Relaxed surfaces of Ta2Cr2C3 (C2/m)

Miller indices refer to the conventional cell with roughly a = 10.2 Å, b = 3.0 Å, c = 5.1 Å, beta = 107.8°. A slab's termination, or an adsorbate's site, needn't be the most stable one. Unless it was free, the lattice is the bulk crystal's, which may come from another functional.

A (31-1) slab (15 C, 10 Cr and 10 Ta atoms), relaxed in PBEsol:
35
Lattice="5.9314 0 0 2.1931 5.7213 0 0 0 24.2381" pbc="T T F"
C 5.604 2.93 7.635
C 2.243 5.719 7.615
C 2.598 2.791 7.688
Ta 4.219 1.316 7.844
Cr 1.057 1.614 7.76
Ta 4.003 4.383 7.828
Cr 7.105 4.148 8.033
Cr 5.489 2.981 9.703
Ta 0.296 0.119 9.915
C 4.41 1.372 9.915
C 4.021 4.274 9.887
Ta 2.589 2.635 9.968
C 7.004 4.189 9.952
Cr 5.542 5.487 10.209
Cr 3.95 4.356 11.848
Ta 4.702 1.474 12.105
C 2.895 2.738 12.119
Ta 7.02 4.002 12.133
C 2.505 5.648 12.082
C 5.479 5.548 12.156
Cr 1.84 1.119 12.39
Cr 2.442 5.709 14.029
C 4.718 1.286 14.286
Ta 3.201 2.841 14.27
C 7.312 4.103 14.323
Ta 5.495 5.356 14.323
C 1.769 1.201 14.351
Cr 6.233 2.494 14.535
Cr 4.617 1.327 16.205
Ta 1.788 1.092 16.41
Ta 7.503 4.159 16.394
C 3.193 2.685 16.55
Cr 4.733 3.862 16.478
C 6.118 2.545 16.603
C 5.741 5.477 16.623

A (201) slab (12 C, 8 Cr and 8 Ta atoms), relaxed in PBEsol:
28
Lattice="3.0007 0 0 1.5003 8.3642 0 0 0 25.8748" pbc="T T F"
Cr 1.5 8.357 7.545
C 3.001 7.173 7.719
C 3.001 4.197 8.377
Ta 1.5 5.764 8.486
Ta 1.5 2.688 8.723
C 3.001 1.068 9.12
Cr 3.001 8.183 9.489
Cr 3.001 4.309 10.46
C 1.5 3.077 10.786
Ta 3.001 1.56 11.222
C 3.001 8.325 11.421
Ta 1.5 6.711 11.598
C 3.001 5.221 12.158
Cr 1.5 4.012 12.511
Cr 1.5 0.089 13.363
C 1.5 7.244 13.717
Ta 3.001 5.754 14.276
C 1.5 4.14 14.454
Ta 3.001 2.541 14.653
C 1.5 1.023 15.089
Cr 1.5 8.156 15.415
Cr 1.5 4.282 16.386
C 3.001 3.033 16.755
Ta 1.5 1.413 17.152
Ta 3.001 6.701 17.389
C 1.5 8.268 17.498
C 1.5 5.293 18.156
Cr 3.001 4.108 18.33

A (001) slab (9 C, 6 Cr and 6 Ta atoms), relaxed in PBEsol:
21
Lattice="3.0007 0 0 1.5003 5.1428 0 0 0 27.8603" pbc="T T F"
Cr 3.001 2.689 7.568
C 1.5 3.876 7.728
Ta 1.5 0.192 8.354
C 3.001 1.665 9.094
Ta 1.5 3.068 9.92
C 3.001 4.585 10.338
Cr 3.001 0.656 10.742
Cr 3.001 4.396 12.286
C 3.001 0.437 12.703
Ta 1.5 1.958 13.128
C 3.001 3.37 13.93
Ta 1.5 4.783 14.732
C 1.5 1.161 15.157
Cr 3.001 2.345 15.574
Cr 1.5 0.942 17.118
C 3.001 2.156 17.523
Ta 1.5 3.673 17.941
C 3.001 5.076 18.767
Ta 3.001 1.406 19.507
C 1.5 2.865 20.133
Cr 3.001 4.052 20.293

A (101) slab (18 C, 12 Cr and 12 Ta atoms), relaxed in PBEsol:
42
Lattice="3.0007 0 0 0 12.9089 0 0 0 24.9216" pbc="T T F"
C 1.5 8.329 7.508
C 1.5 1.727 7.574
Ta 0 9.995 7.641
C 1.5 11.558 7.581
Cr 0 2.929 7.667
Cr 0 7.147 7.738
Ta 0 0.165 8.012
Ta 1.5 5.143 9.376
Cr 1.5 2.274 9.539
C 0 3.552 9.475
C 0 6.757 9.563
Cr 1.5 11.201 9.624
C 0 9.921 9.701
Ta 1.5 8.347 9.811
Ta 0 0.358 11.25
C 1.5 1.965 11.448
C 1.5 5.145 11.529
Cr 0 6.411 11.485
C 1.5 11.699 11.485
Cr 0 10.446 11.561
Ta 0 3.568 11.661
Ta 1.5 8.516 13.26
C 0 0.385 13.437
Cr 1.5 1.638 13.361
Cr 1.5 5.673 13.436
C 0 6.939 13.393
C 0 10.119 13.473
Ta 1.5 11.726 13.672
Ta 0 3.737 15.11
C 1.5 2.163 15.221
Cr 0 0.883 15.298
C 1.5 5.327 15.358
C 1.5 8.532 15.447
Cr 0 9.81 15.382
Ta 0 6.941 15.546
Ta 1.5 11.919 16.91
Cr 1.5 4.937 17.183
C 0 0.525 17.341
Ta 1.5 2.089 17.28
Cr 1.5 9.155 17.255
C 0 10.357 17.348
C 0 3.755 17.413
